Relaxed structures from a DFT study of B on Ge's site at the Lomer edge dislocation in Ge (Fd-3m)

They can include metastable forms and reference structures, such as a clean host or a free molecule. Learned potentials proposed many of the starting structures, and made any amorphous part.

The defect in the dipole's cell (BGe559, charge -1), relaxed in r2SCAN:
560
Lattice="19.962 -20.1924 -2.0262 19.9653 20.1924 1.9898 0 0 16.0607" pbc="T T T"
Ge 19.993 -18.03 -0.018
Ge 18.097 -16.553 -0.018
Ge 22.117 -16.595 -0.021
Ge 20.479 -12.274 -0.019
Ge 24.494 -12.272 -0.024
Ge 16.574 -12.224 -0.014
Ge 12.655 -12.101 -0.012
Ge 10.648 -10.768 -0.01
Ge 14.653 -10.771 -0.014
Ge 18.546 -10.802 -0.016
Ge 22.49 -10.823 -0.022
Ge 26.564 -10.847 -0.026
Ge 8.647 -6.773 -0.008
Ge 12.641 -6.772 -0.012
Ge 16.517 -6.609 -0.014
Ge 20.392 -6.494 -0.019
Ge 24.428 -6.45 -0.024
Ge 28.56 -6.301 -0.027
Ge 32.659 -6.3 -0.03
Ge 10.643 -5.474 -0.01
Ge 6.783 -5.265 -0.008
Ge 14.505 -5.264 -0.012
Ge 18.353 -5.058 -0.017
Ge 22.333 -5.034 -0.02
Ge 26.401 -4.952 -0.024
Ge 34.816 -4.947 -0.031
Ge 30.61 -4.764 -0.027
Ge 9.397 -1.308 -0.009
Ge 11.891 -1.309 -0.011
Ge 5.63 -0.82 -0.004
Ge 15.657 -0.82 -0.016
Ge 1.596 -0.743 -0.001
Ge 19.695 -0.744 -0.017
Ge 23.747 -0.688 -0.019
Ge 37.484 -0.685 -0.036
Ge 27.878 -0.532 -0.018
Ge 33.348 -0.471 0.002
Ge 31.937 1.501 0.227
Ge 19.671 -19.445 1.989
Ge 22.319 -15.159 1.985
Ge 18.333 -15.137 1.985
Ge 20.375 -13.704 1.986
Ge 24.413 -13.74 1.982
Ge 16.468 -13.622 1.971
Ge 10.645 -9.43 1.996
Ge 14.658 -9.428 1.992
Ge 18.552 -9.405 1.99
Ge 22.495 -9.37 1.985
Ge 26.568 -9.341 1.981
Ge 30.608 -9.331 1.979
Ge 8.633 -8.105 1.999
Ge 12.655 -8.103 1.995
Ge 16.582 -7.982 1.993
Ge 20.481 -7.923 1.988
Ge 24.497 -7.919 1.983
Ge 28.581 -7.822 1.98
Ge 10.644 -4.172 1.998
Ge 6.869 -3.902 2
Ge 14.421 -3.902 1.996
Ge 18.174 -3.639 1.99
Ge 22.16 -3.598 1.986
Ge 26.279 -3.487 1.982
Ge 34.946 -3.485 1.975
Ge 30.625 -3.226 1.979
Ge 8.872 -2.597 1.998
Ge 12.417 -2.598 1.997
Ge 5.189 -2.219 2.003
Ge 16.099 -2.218 1.992
Ge 20.052 -2.154 1.99
Ge 24.077 -2.111 1.987
Ge 37.145 -2.105 1.972
Ge 28.254 -1.964 1.983
Ge 32.99 -1.947 1.975
Ge 8.264 1.973 2.001
Ge 13.018 1.972 1.994
Ge 4.081 2.115 2.005
Ge 17.193 2.114 1.99
Ge 21.222 2.158 1.987
Ge 25.19 2.224 1.985
Ge 35.958 2.249 1.973
Ge 28.856 2.624 1.98
B 32.317 2.649 1.979
Ge 10.64 3.241 1.998
Ge 6.287 3.496 2.001
Ge 14.99 3.497 1.994
Ge 19.111 3.602 1.99
Ge 23.104 3.638 1.987
Ge 34.083 3.733 1.977
Ge 26.858 3.921 1.982
Ge 30.782 4.024 1.979
Ge 8.617 7.829 1.999
Ge 12.671 7.83 1.996
Ge 16.755 7.923 1.993
Ge 20.769 7.922 1.988
Ge 24.671 7.981 1.984
Ge 28.603 8.097 1.982
Ge 10.643 9.338 1.997
Ge 14.684 9.348 1.995
Ge 18.757 9.373 1.991
Ge 22.699 9.4 1.985
Ge 26.599 9.421 1.983
Ge 24.738 13.582 1.984
Ge 16.826 13.746 1.992
Ge 20.859 13.702 1.989
Ge 22.9 15.133 1.987
Ge 18.918 15.162 1.99
Ge 31.937 1.5 3.732
Ge 33.348 -0.472 3.948
Ge 34.426 5.2 3.92
Ge 30.632 5.425 3.937
Ge 20.036 -18.035 3.996
Ge 18.155 -16.552 3.994
Ge 22.142 -16.592 3.993
Ge 20.478 -12.275 3.993
Ge 24.493 -12.272 3.99
Ge 16.563 -12.238 3.981
Ge 12.655 -12.095 3.997
Ge 10.646 -10.768 4.003
Ge 14.655 -10.77 3.999
Ge 18.537 -10.811 3.99
Ge 22.489 -10.824 3.992
Ge 26.564 -10.847 3.989
Ge 8.647 -6.774 4.006
Ge 12.641 -6.772 4.003
Ge 16.517 -6.609 4
Ge 20.392 -6.494 3.994
Ge 24.428 -6.45 3.991
Ge 28.56 -6.301 3.987
Ge 32.659 -6.3 3.985
Ge 10.643 -5.474 4.005
Ge 6.783 -5.265 4.007
Ge 14.505 -5.265 4.003
Ge 18.353 -5.058 3.997
Ge 22.333 -5.035 3.994
Ge 26.401 -4.952 3.989
Ge 34.815 -4.946 3.981
Ge 30.61 -4.764 3.985
Ge 9.397 -1.308 4.006
Ge 11.891 -1.309 4.005
Ge 5.63 -0.821 4.011
Ge 15.657 -0.82 3.999
Ge 1.596 -0.743 4.012
Ge 19.695 -0.745 3.997
Ge 23.746 -0.689 3.993
Ge 37.483 -0.685 3.979
Ge 27.877 -0.531 3.984
Ge 7.86 0.556 4.009
Ge 13.427 0.556 4.002
Ge 3.752 0.694 4.013
Ge 17.535 0.696 3.998
Ge 21.582 0.748 3.994
Ge 25.631 0.822 3.991
Ge 35.605 0.825 3.97
Ge 29.435 1.325 3.953
Ge 10.643 4.778 4.005
Ge 6.427 4.959 4.008
Ge 14.857 4.96 4.002
Ge 18.926 5.037 3.997
Ge 22.909 5.058 3.993
Ge 26.752 5.27 3.991
Ge 8.588 6.309 4.006
Ge 12.696 6.31 4.004
Ge 16.831 6.455 4
Ge 20.867 6.493 3.996
Ge 24.742 6.612 3.993
Ge 28.642 6.743 3.971
Ge 32.604 6.759 3.987
Ge 18.755 10.826 3.999
Ge 22.697 10.795 3.993
Ge 26.597 10.761 3.991
Ge 14.684 10.853 4.002
Ge 24.672 12.21 3.992
Ge 16.752 12.279 4.001
Ge 20.767 12.274 3.996
Ge 12.67 12.372 4.004
Ge 19.097 16.597 3.998
Ge 23.081 16.552 3.995
Ge 21.203 18.038 3.995
Ge 32.387 2.588 5.911
Ge 19.677 -19.443 6.004
Ge 22.327 -15.157 6.001
Ge 18.347 -15.135 6.003
Ge 20.385 -13.701 6.002
Ge 24.418 -13.738 5.998
Ge 16.509 -13.584 6.007
Ge 10.644 -9.431 6.011
Ge 14.66 -9.428 6.006
Ge 18.549 -9.41 5.999
Ge 22.495 -9.37 5.999
Ge 26.568 -9.341 5.996
Ge 30.608 -9.33 5.994
Ge 8.633 -8.105 6.014
Ge 12.656 -8.105 6.01
Ge 16.583 -7.981 6.007
Ge 20.479 -7.927 6
Ge 24.497 -7.918 5.998
Ge 28.581 -7.822 5.994
Ge 10.644 -4.173 6.013
Ge 6.869 -3.903 6.014
Ge 14.42 -3.903 6.011
Ge 18.173 -3.64 6.005
Ge 22.157 -3.6 6.001
Ge 26.275 -3.486 5.995
Ge 34.928 -3.462 5.974
Ge 30.612 -3.223 5.99
Ge 8.871 -2.597 6.013
Ge 12.416 -2.6 6.012
Ge 5.189 -2.219 6.018
Ge 16.099 -2.219 6.007
Ge 20.05 -2.155 6.005
Ge 24.073 -2.111 6.001
Ge 37.141 -2.103 5.983
Ge 28.246 -1.959 5.99
Ge 32.96 -1.913 5.96
Ge 8.27 1.973 6.016
Ge 13.018 1.973 6.009
Ge 4.098 2.114 6.02
Ge 17.191 2.114 6.005
Ge 21.217 2.157 6.001
Ge 25.173 2.219 5.997
Ge 36.042 2.228 5.979
Ge 28.864 2.594 5.969
Ge 10.643 3.241 6.013
Ge 6.297 3.496 6.016
Ge 14.989 3.497 6.009
Ge 19.108 3.602 6.005
Ge 23.096 3.64 6.002
Ge 26.857 3.897 5.99
Ge 34.368 3.919 5.981
Ge 30.627 4.179 5.981
Ge 8.617 7.829 6.014
Ge 12.671 7.83 6.011
Ge 16.756 7.923 6.008
Ge 20.771 7.922 6.003
Ge 24.673 7.981 6
Ge 28.614 8.08 5.981
Ge 10.644 9.338 6.013
Ge 14.685 9.348 6.01
Ge 18.757 9.372 6.007
Ge 22.7 9.401 6.002
Ge 26.609 9.411 5.992
Ge 24.738 13.582 5.999
Ge 16.826 13.747 6.009
Ge 20.859 13.702 6.005
Ge 22.9 15.133 6.002
Ge 18.919 15.162 6.005
Ge 20.04 -18.035 8.012
Ge 22.146 -16.591 8.009
Ge 18.162 -16.549 8.012
Ge 20.483 -12.273 8.011
Ge 24.496 -12.271 8.006
Ge 16.582 -12.214 8.016
Ge 12.657 -12.089 8.018
Ge 10.645 -10.764 8.021
Ge 14.659 -10.765 8.016
Ge 18.553 -10.795 8.014
Ge 22.493 -10.822 8.008
Ge 26.566 -10.845 8.005
Ge 8.647 -6.775 8.022
Ge 12.641 -6.775 8.018
Ge 16.517 -6.611 8.016
Ge 20.389 -6.499 8.01
Ge 24.427 -6.45 8.006
Ge 28.559 -6.3 8.002
Ge 32.658 -6.298 7.999
Ge 10.643 -5.476 8.02
Ge 6.783 -5.266 8.022
Ge 14.505 -5.267 8.018
Ge 18.353 -5.059 8.013
Ge 22.33 -5.038 8.009
Ge 26.399 -4.951 8.003
Ge 34.807 -4.933 7.987
Ge 30.608 -4.763 7.998
Ge 9.398 -1.309 8.021
Ge 11.891 -1.31 8.02
Ge 5.632 -0.821 8.026
Ge 15.655 -0.82 8.014
Ge 1.599 -0.745 8.027
Ge 19.69 -0.746 8.012
Ge 23.734 -0.692 8.009
Ge 37.485 -0.687 7.992
Ge 27.843 -0.549 8.002
Ge 33.383 -0.544 7.995
Ge 7.861 0.556 8.024
Ge 13.425 0.556 8.017
Ge 3.756 0.695 8.027
Ge 17.532 0.696 8.013
Ge 21.575 0.748 8.009
Ge 25.612 0.822 8.006
Ge 35.611 0.832 7.99
Ge 29.373 1.321 7.991
Ge 31.863 1.33 7.963
Ge 10.645 4.777 8.02
Ge 6.432 4.959 8.024
Ge 14.858 4.96 8.017
Ge 18.925 5.037 8.012
Ge 22.908 5.058 8.009
Ge 26.76 5.259 8
Ge 34.468 5.263 7.997
Ge 30.619 5.466 7.997
Ge 8.591 6.31 8.021
Ge 12.697 6.31 8.019
Ge 16.831 6.455 8.016
Ge 20.867 6.494 8.012
Ge 24.747 6.605 8.005
Ge 28.623 6.767 8.002
Ge 32.608 6.776 8
Ge 18.756 10.826 8.015
Ge 22.698 10.794 8.009
Ge 26.601 10.755 8.001
Ge 14.684 10.854 8.018
Ge 24.676 12.206 8.004
Ge 16.753 12.278 8.016
Ge 20.768 12.274 8.012
Ge 12.67 12.372 8.018
Ge 19.094 16.598 8.013
Ge 23.08 16.552 8.01
Ge 21.202 18.039 8.009
Ge 19.677 -19.443 10.02
Ge 22.327 -15.157 10.018
Ge 18.347 -15.135 10.023
Ge 20.385 -13.701 10.019
Ge 24.418 -13.738 10.014
Ge 16.509 -13.584 10.026
Ge 10.644 -9.431 10.03
Ge 14.66 -9.428 10.027
Ge 18.549 -9.409 10.029
Ge 22.495 -9.369 10.017
Ge 26.568 -9.34 10.013
Ge 30.608 -9.329 10.009
Ge 8.633 -8.105 10.031
Ge 12.655 -8.105 10.027
Ge 16.583 -7.981 10.025
Ge 20.479 -7.926 10.023
Ge 24.497 -7.917 10.014
Ge 28.581 -7.82 10.011
Ge 10.644 -4.173 10.027
Ge 6.869 -3.903 10.03
Ge 14.42 -3.904 10.025
Ge 18.172 -3.641 10.02
Ge 22.155 -3.601 10.016
Ge 26.272 -3.489 10.013
Ge 34.943 -3.483 10.006
Ge 30.609 -3.232 10.009
Ge 8.871 -2.598 10.028
Ge 12.416 -2.6 10.027
Ge 5.189 -2.219 10.033
Ge 16.098 -2.219 10.022
Ge 20.049 -2.154 10.02
Ge 24.071 -2.111 10.017
Ge 37.143 -2.103 10.002
Ge 28.242 -1.962 10.013
Ge 32.973 -1.956 10.006
Ge 8.271 1.972 10.031
Ge 13.018 1.972 10.024
Ge 4.1 2.113 10.035
Ge 17.19 2.114 10.02
Ge 21.214 2.157 10.018
Ge 25.167 2.219 10.015
Ge 36.055 2.222 10.004
Ge 28.847 2.596 10.01
Ge 32.382 2.595 10.01
Ge 10.643 3.241 10.028
Ge 6.299 3.497 10.031
Ge 14.989 3.497 10.024
Ge 19.106 3.602 10.021
Ge 23.092 3.641 10.018
Ge 26.846 3.903 10.012
Ge 34.378 3.908 10.008
Ge 30.616 4.174 10.01
Ge 8.619 7.83 10.029
Ge 12.672 7.831 10.027
Ge 16.756 7.924 10.024
Ge 20.77 7.923 10.02
Ge 24.675 7.975 10.014
Ge 28.604 8.096 10.012
Ge 10.645 9.339 10.028
Ge 14.685 9.349 10.026
Ge 18.757 9.374 10.023
Ge 22.702 9.397 10.016
Ge 26.6 9.421 10.014
Ge 24.74 13.578 10.014
Ge 20.858 13.703 10.019
Ge 16.82 13.755 10.018
Ge 22.901 15.13 10.017
Ge 18.917 15.164 10.02
Ge 20.036 -18.035 12.028
Ge 18.155 -16.553 12.029
Ge 22.142 -16.592 12.025
Ge 20.478 -12.275 12.029
Ge 24.493 -12.271 12.023
Ge 12.655 -12.094 12.039
Ge 10.646 -10.768 12.038
Ge 14.655 -10.769 12.034
Ge 18.537 -10.811 12.039
Ge 22.489 -10.823 12.024
Ge 26.564 -10.846 12.02
Ge 8.646 -6.773 12.038
Ge 12.641 -6.772 12.034
Ge 16.517 -6.609 12.032
Ge 20.392 -6.493 12.027
Ge 24.427 -6.449 12.023
Ge 28.559 -6.3 12.02
Ge 32.658 -6.298 12.017
Ge 10.643 -5.474 12.036
Ge 6.783 -5.264 12.038
Ge 14.505 -5.265 12.033
Ge 18.353 -5.058 12.029
Ge 22.333 -5.034 12.026
Ge 26.4 -4.95 12.022
Ge 34.807 -4.933 12.024
Ge 30.608 -4.764 12.021
Ge 9.397 -1.309 12.036
Ge 11.891 -1.31 12.035
Ge 5.632 -0.821 12.041
Ge 15.655 -0.82 12.029
Ge 1.599 -0.746 12.043
Ge 19.69 -0.745 12.028
Ge 23.734 -0.693 12.025
Ge 37.485 -0.687 12.012
Ge 27.843 -0.549 12.025
Ge 33.383 -0.544 12.017
Ge 7.861 0.556 12.039
Ge 13.425 0.556 12.032
Ge 3.756 0.695 12.043
Ge 17.532 0.696 12.028
Ge 21.575 0.748 12.025
Ge 25.612 0.822 12.025
Ge 35.611 0.832 12.017
Ge 29.373 1.321 12.029
Ge 10.645 4.777 12.036
Ge 6.432 4.959 12.039
Ge 14.858 4.96 12.032
Ge 18.925 5.037 12.028
Ge 22.908 5.058 12.026
Ge 26.76 5.258 12.025
Ge 34.468 5.263 12.019
Ge 30.619 5.467 12.022
Ge 8.591 6.31 12.037
Ge 12.697 6.31 12.034
Ge 16.831 6.455 12.031
Ge 20.867 6.493 12.027
Ge 24.747 6.605 12.023
Ge 28.623 6.767 12.023
Ge 32.608 6.776 12.016
Ge 18.751 10.832 12.029
Ge 22.697 10.795 12.022
Ge 26.601 10.755 12.027
Ge 14.684 10.856 12.033
Ge 24.675 12.206 12.024
Ge 16.747 12.288 12.031
Ge 20.767 12.275 12.025
Ge 12.67 12.375 12.034
Ge 19.096 16.598 12.028
Ge 23.081 16.551 12.024
Ge 21.204 18.038 12.025
Ge 16.562 -12.239 12.052
Ge 31.864 1.329 12.057
Ge 19.671 -19.445 14.035
Ge 22.318 -15.159 14.034
Ge 18.334 -15.137 14.04
Ge 20.375 -13.704 14.035
Ge 24.413 -13.74 14.03
Ge 10.645 -9.43 14.045
Ge 14.658 -9.428 14.041
Ge 18.552 -9.405 14.039
Ge 22.495 -9.369 14.031
Ge 26.568 -9.341 14.028
Ge 30.608 -9.33 14.025
Ge 8.633 -8.105 14.045
Ge 12.655 -8.103 14.042
Ge 16.582 -7.981 14.039
Ge 20.481 -7.923 14.035
Ge 24.497 -7.918 14.03
Ge 28.581 -7.822 14.027
Ge 10.643 -4.172 14.043
Ge 6.868 -3.902 14.045
Ge 14.42 -3.902 14.041
Ge 18.173 -3.639 14.036
Ge 22.158 -3.598 14.033
Ge 26.275 -3.486 14.031
Ge 34.929 -3.463 14.037
Ge 30.612 -3.223 14.028
Ge 8.871 -2.597 14.044
Ge 12.416 -2.599 14.043
Ge 5.188 -2.219 14.049
Ge 16.099 -2.218 14.038
Ge 20.051 -2.154 14.036
Ge 24.074 -2.109 14.034
Ge 37.141 -2.104 14.021
Ge 28.247 -1.96 14.036
Ge 8.27 1.972 14.047
Ge 13.018 1.972 14.04
Ge 17.191 2.114 14.036
Ge 21.217 2.157 14.034
Ge 25.173 2.219 14.034
Ge 36.043 2.227 14.028
Ge 10.643 3.241 14.043
Ge 6.297 3.496 14.047
Ge 14.989 3.497 14.04
Ge 19.108 3.602 14.036
Ge 23.096 3.64 14.034
Ge 26.857 3.897 14.034
Ge 34.368 3.919 14.035
Ge 30.627 4.18 14.038
Ge 8.617 7.83 14.045
Ge 12.671 7.831 14.042
Ge 16.755 7.924 14.038
Ge 20.77 7.923 14.033
Ge 24.673 7.981 14.029
Ge 28.614 8.079 14.044
Ge 10.644 9.339 14.043
Ge 14.684 9.349 14.04
Ge 18.756 9.374 14.036
Ge 22.7 9.401 14.03
Ge 26.609 9.41 14.036
Ge 24.737 13.583 14.029
Ge 20.858 13.703 14.034
Ge 16.82 13.755 14.043
Ge 22.899 15.134 14.032
Ge 18.917 15.163 14.036
Ge 16.469 -13.623 14.063
Ge 32.961 -1.914 14.052
Ge 4.098 2.113 14.051
Ge 28.864 2.594 14.051
Ge 32.387 2.589 14.109
Ge 13.426 0.557 16.047
Ge 17.535 0.696 16.044
Ge 21.582 0.748 16.041
Ge 25.632 0.822 16.041
Ge 35.606 0.824 16.037
Ge 14.857 4.96 16.047
Ge 18.926 5.037 16.043
Ge 22.909 5.058 16.041
Ge 26.752 5.269 16.034
Ge 12.696 6.31 16.049
Ge 16.831 6.455 16.046
Ge 20.867 6.494 16.042
Ge 24.742 6.612 16.035
Ge 32.605 6.761 16.029
Ge 18.755 10.826 16.044
Ge 22.697 10.795 16.038
Ge 26.597 10.762 16.037
Ge 14.684 10.854 16.048
Ge 24.672 12.21 16.036
Ge 16.753 12.278 16.046
Ge 20.767 12.274 16.041
Ge 12.67 12.372 16.05
Ge 19.094 16.597 16.044
Ge 23.079 16.553 16.041
Ge 21.201 18.039 16.042
Ge 7.86 0.556 16.054
Ge 3.752 0.694 16.058
Ge 29.435 1.324 16.067
Ge 10.643 4.777 16.051
Ge 6.427 4.959 16.055
Ge 34.426 5.2 16.095
Ge 30.634 5.425 16.082
Ge 8.588 6.309 16.052
Ge 28.642 6.741 16.055
